Relaxed structures from a DFT study of AlH2(CH3) adsorbed on Al-terminated θ-CuAl2(001)

They can include metastable forms and reference structures, such as a clean host or a free molecule. Learned potentials proposed many of the starting structures, and made any amorphous part.

A slab (Al65CCu24H5), relaxed in rev-vdW-DF2 with the first 48 atoms held:
95
Lattice="12.0884 0 0 0 12.0884 0 0 0 25" pbc="T T F"
Al 3.979 0.957 6
Al 10.023 0.957 6
Al 0.957 2.065 6
Al 7.001 2.065 6
Al 5.088 3.979 6
Al 11.132 3.979 6
Al 2.065 5.088 6
Al 8.11 5.088 6
Al 3.979 7.001 6
Al 10.023 7.001 6
Al 0.957 8.11 6
Al 7.001 8.11 6
Al 5.088 10.023 6
Al 11.132 10.023 6
Al 2.065 11.132 6
Al 8.11 11.132 6
Cu 0 0 7.218
Cu 6.044 0 7.218
Cu 3.022 3.022 7.218
Cu 9.066 3.022 7.218
Cu 0 6.044 7.218
Cu 6.044 6.044 7.218
Cu 3.022 9.066 7.218
Cu 9.066 9.066 7.218
Al 2.065 0.957 8.435
Al 8.11 0.957 8.435
Al 5.088 2.065 8.435
Al 11.132 2.065 8.435
Al 0.957 3.979 8.435
Al 7.001 3.979 8.435
Al 3.979 5.088 8.435
Al 10.023 5.088 8.435
Al 2.065 7.001 8.435
Al 8.11 7.001 8.435
Al 5.088 8.11 8.435
Al 11.132 8.11 8.435
Al 0.957 10.023 8.435
Al 7.001 10.023 8.435
Al 3.979 11.132 8.435
Al 10.023 11.132 8.435
Cu 0 0 9.653
Cu 6.044 0 9.653
Cu 3.022 3.022 9.653
Cu 9.066 3.022 9.653
Cu 0 6.044 9.653
Cu 6.044 6.044 9.653
Cu 3.022 9.066 9.653
Cu 9.066 9.066 9.653
Al 3.974 0.949 10.826
Al 9.998 0.953 10.79
Al 0.95 2.08 10.818
Al 6.99 2.099 10.795
Al 5.098 3.988 10.824
Al 11.135 3.974 10.827
Al 2.083 5.104 10.812
Al 8.122 5.11 10.784
Al 3.978 7.007 10.82
Al 9.998 7.001 10.81
Al 0.94 8.12 10.796
Al 5.103 9.997 10.775
Al 11.132 10.012 10.826
Al 2.087 11.144 10.809
Al 7.016 8.122 10.884
Al 8.098 11.13 10.862
Cu 0.037 0.008 12.112
Cu 6.045 0.044 12.121
Cu 3.032 3.023 12.13
Cu 9.075 3.062 12.11
Cu 12.086 6.016 12.107
Cu 6.034 6.074 12.139
Cu 2.998 9.066 12.102
Cu 9.043 9.098 12.21
Al 10.01 11.327 13.045
Al 2.156 0.89 13.085
Al 8.098 1.03 13.11
Al 11.147 2.081 13.106
Al 5.159 2.163 13.084
Al 0.922 3.925 13.098
Al 7.024 4.018 13.116
Al 3.923 5.138 13.099
Al 9.921 5.21 13.05
Al 2.063 6.987 13.102
Al 11.205 8.079 13.094
Al 5.088 8.19 13.073
Al 0.914 9.984 13.079
Al 3.999 11.101 13.119
Al 6.854 10.12 13.206
Al 8.015 6.996 13.292
Al 8.906 9.178 14.718
H 7.486 10.189 14.841
H 7.929 7.706 14.889
H 10.697 10.149 16.313
C 9.973 9.323 16.368
H 10.532 8.393 16.552
H 9.305 9.5 17.226

A slab (Al65CCu24H5), relaxed in rev-vdW-DF2 with the first 48 atoms held:
95
Lattice="12.0884 0 0 0 12.0884 0 0 0 25" pbc="T T F"
Al 3.979 0.957 6
Al 10.023 0.957 6
Al 0.957 2.065 6
Al 7.001 2.065 6
Al 5.088 3.979 6
Al 11.132 3.979 6
Al 2.065 5.088 6
Al 8.11 5.088 6
Al 3.979 7.001 6
Al 10.023 7.001 6
Al 0.957 8.11 6
Al 7.001 8.11 6
Al 5.088 10.023 6
Al 11.132 10.023 6
Al 2.065 11.132 6
Al 8.11 11.132 6
Cu 0 0 7.218
Cu 6.044 0 7.218
Cu 3.022 3.022 7.218
Cu 9.066 3.022 7.218
Cu 0 6.044 7.218
Cu 6.044 6.044 7.218
Cu 3.022 9.066 7.218
Cu 9.066 9.066 7.218
Al 2.065 0.957 8.435
Al 8.11 0.957 8.435
Al 5.088 2.065 8.435
Al 11.132 2.065 8.435
Al 0.957 3.979 8.435
Al 7.001 3.979 8.435
Al 3.979 5.088 8.435
Al 10.023 5.088 8.435
Al 2.065 7.001 8.435
Al 8.11 7.001 8.435
Al 5.088 8.11 8.435
Al 11.132 8.11 8.435
Al 0.957 10.023 8.435
Al 7.001 10.023 8.435
Al 3.979 11.132 8.435
Al 10.023 11.132 8.435
Cu 0 0 9.653
Cu 6.044 0 9.653
Cu 3.022 3.022 9.653
Cu 9.066 3.022 9.653
Cu 0 6.044 9.653
Cu 6.044 6.044 9.653
Cu 3.022 9.066 9.653
Cu 9.066 9.066 9.653
Al 3.958 0.944 10.808
Al 0.941 2.092 10.775
Al 7 2.076 10.827
Al 5.104 3.968 10.796
Al 2.067 5.082 10.82
Al 8.135 5.087 10.811
Al 3.961 6.984 10.812
Al 10.011 6.978 10.784
Al 0.946 8.1 10.824
Al 6.998 8.115 10.827
Al 5.095 10.008 10.818
Al 11.143 9.989 10.795
Al 2.07 11.139 10.826
Al 8.134 11.135 10.789
Al 10.035 0.959 10.862
Al 11.116 3.967 10.884
Cu 3.046 3.022 12.102
Cu 0.01 6.014 12.139
Cu 6.047 6.073 12.107
Cu 9.057 9.026 12.11
Cu 3.013 9.066 12.13
Cu -0.001 12.044 12.121
Cu 6.007 12.08 12.113
Cu 9.089 2.991 12.21
Al 8.123 0.761 13.044
Al 2.045 0.988 13.118
Al 5.13 2.105 13.078
Al 0.955 3.898 13.072
Al 6.927 4.01 13.095
Al 3.981 5.101 13.102
Al 8.213 6.877 13.05
Al 2.121 6.95 13.099
Al 11.108 8.069 13.117
Al 5.122 8.163 13.098
Al 0.885 9.925 13.084
Al 6.985 10.007 13.106
Al 10.035 11.057 13.11
Al 3.889 11.199 13.085
Al 11.278 1.968 13.206
Al 10.119 5.091 13.295
Al 9.226 2.908 14.719
H 10.646 1.897 14.841
H 10.204 4.379 14.891
H 7.404 1.965 16.298
C 8.157 2.763 16.368
H 7.633 3.709 16.574
H 8.821 2.543 17.219

A slab (Al65CCu24H5), relaxed in rev-vdW-DF2 with the first 48 atoms held:
95
Lattice="12.0884 0 0 0 12.0884 0 0 0 25" pbc="T T F"
Al 3.979 0.957 6
Al 10.023 0.957 6
Al 0.957 2.065 6
Al 7.001 2.065 6
Al 5.088 3.979 6
Al 11.132 3.979 6
Al 2.065 5.088 6
Al 8.11 5.088 6
Al 3.979 7.001 6
Al 10.023 7.001 6
Al 0.957 8.11 6
Al 7.001 8.11 6
Al 5.088 10.023 6
Al 11.132 10.023 6
Al 2.065 11.132 6
Al 8.11 11.132 6
Cu 0 0 7.218
Cu 6.044 0 7.218
Cu 3.022 3.022 7.218
Cu 9.066 3.022 7.218
Cu 0 6.044 7.218
Cu 6.044 6.044 7.218
Cu 3.022 9.066 7.218
Cu 9.066 9.066 7.218
Al 2.065 0.957 8.435
Al 8.11 0.957 8.435
Al 5.088 2.065 8.435
Al 11.132 2.065 8.435
Al 0.957 3.979 8.435
Al 7.001 3.979 8.435
Al 3.979 5.088 8.435
Al 10.023 5.088 8.435
Al 2.065 7.001 8.435
Al 8.11 7.001 8.435
Al 5.088 8.11 8.435
Al 11.132 8.11 8.435
Al 0.957 10.023 8.435
Al 7.001 10.023 8.435
Al 3.979 11.132 8.435
Al 10.023 11.132 8.435
Cu 0 0 9.653
Cu 6.044 0 9.653
Cu 3.022 3.022 9.653
Cu 9.066 3.022 9.653
Cu 0 6.044 9.653
Cu 6.044 6.044 9.653
Cu 3.022 9.066 9.653
Cu 9.066 9.066 9.653
Al 3.96 0.966 10.82
Al 10.025 0.961 10.841
Al 0.946 2.089 10.8
Al 6.985 2.088 10.813
Al 5.088 3.983 10.823
Al 11.149 3.974 10.803
Al 8.124 5.095 10.816
Al 3.953 6.99 10.823
Al 10.013 6.983 10.811
Al 0.934 8.138 10.774
Al 6.988 8.125 10.821
Al 5.093 10.02 10.828
Al 11.135 10.027 10.819
Al 2.074 11.16 10.816
Al 8.127 11.152 10.81
Al 2.062 5.096 10.873
Cu 6.037 0.018 12.119
Cu 12.083 0.032 12.135
Cu 9.07 3.02 12.126
Cu 3.001 3.061 12.125
Cu 0.021 6.05 12.124
Cu 6.065 6.066 12.117
Cu 3.023 9.091 12.133
Cu 9.06 9.066 12.121
Al 3.955 5.211 13.032
Al 8.138 0.922 13.098
Al 2.068 0.992 13.126
Al 5.096 2.11 13.109
Al 11.248 2.205 13.068
Al 6.966 3.955 13.103
Al 10.044 5.08 13.126
Al 8.186 6.94 13.09
Al 11.135 8.146 13.085
Al 5.135 8.166 13.102
Al 0.907 10.028 13.085
Al 6.981 10.023 13.107
Al 3.925 11.218 13.096
Al 9.991 11.157 13.115
Al 1.875 7.243 13.226
Al 1.01 4.065 13.309
H 1.368 4.552 14.993
H 1.76 7.108 14.986
Al 2.672 5.643 15.26
C 3.373 5.616 17.093
H 4.14 6.395 17.22
H 3.84 4.644 17.311
H 2.578 5.791 17.833
